Relaxed crystal structures

Y5Si6 (Cmmm), relaxed in r2SCAN:
{"group": "Cmmm", "cell": {"a": 3.852, "b": 28.145, "c": 4.254}, "sites": [["Y", "2a", 0, 0, 0], ["Y", "4i", 0, 0.3859, 0], ["Y", "4j", 0, 0.1973, 0.5], ["Si", "4i", 0, 0.2781, 0], ["Si", "4j", 0, 0.093, 0.5], ["Si", "4j", 0, 0.4588, 0.5]]}
